Relaxed point defects in NbTeRbO6 (Imma)

Each is one defect in a periodic cell, named by the atoms that it adds and removes. Nearby atoms may have rearranged, and its site needn't be the most stable one. Unless it was free, the lattice is the bulk crystal's, which may come from another functional.

One O vacancy (Nb8O47Rb8Te8), relaxed in r2SCAN:
71
Lattice="-7.2176 7.3337 0 0 14.6674 0 -14.4352 14.6674 -10.3109" pbc="T T T"
Nb -21.598 33.02 -10.301
Nb -14.368 18.375 -10.212
O -14.558 20.274 -9.645
O -14.197 27.692 -9.566
O -13.024 22.524 -9.07
O -15.845 22.605 -9.087
O -15.878 17.859 -9.015
Rb -17.909 19.968 -8.998
O -12.967 25.239 -8.996
Rb -18.076 27.453 -8.981
O -15.735 25.358 -8.918
O -15.749 29.825 -8.944
O -13.108 18.247 -8.795
O -17.992 23.991 -8.504
O -18.037 31.139 -8.469
Te -12.7 16.487 -7.802
Te -12.632 23.829 -7.75
Te -16.246 23.908 -7.759
Te -16.248 16.531 -7.698
O -14.441 23.813 -7.042
O -14.526 16.627 -6.888
O -9.438 15.13 -6.563
O -9.522 10.561 -6.481
Rb -14.395 19.983 -6.46
O -12.26 22.409 -6.532
O -9.464 22.449 -6.496
O -12.27 15.066 -6.446
O -12.212 17.719 -6.411
O -9.378 17.864 -6.405
O -12.287 25.146 -6.435
Rb -14.43 27.368 -6.414
O -10.858 12.759 -5.848
O -10.855 20.091 -5.823
Nb -10.825 14.529 -5.301
Nb -10.863 21.855 -5.256
Nb -10.854 18.155 -5.096
Nb -10.873 25.534 -5.065
O -10.761 16.423 -4.458
O -10.877 23.768 -4.488
Rb -7.19 9.046 -3.964
Rb -7.313 16.33 -3.982
O -9.4 14.101 -3.914
O -12.224 14.216 -3.86
O -12.259 21.496 -3.876
O -9.425 21.503 -3.9
O -9.457 11.391 -3.789
O -9.396 18.724 -3.778
O -12.202 18.751 -3.776
O -12.262 26.144 -3.8
O -7.207 12.767 -3.322
O -7.224 20.233 -3.287
Te -5.396 5.568 -2.579
Te -9.015 12.809 -2.589
Te -5.419 12.836 -2.577
Te -9.044 20.165 -2.63
O -3.605 12.88 -1.859
O -3.598 5.546 -1.834
O -5.837 6.976 -1.356
Rb -3.588 9.138 -1.429
O -8.596 14.259 -1.407
Rb -3.803 16.553 -1.372
O -8.69 21.675 -1.398
O -8.593 11.489 -1.286
O -5.783 11.523 -1.253
O -5.823 14.232 -1.346
O -5.788 18.906 -1.286
O -8.599 19.008 -1.202
O -7.212 16.629 -0.686
O -6.867 9.157 -0.308
Nb -7.366 21.962 -0.112
Nb -7.251 14.679 -0.025
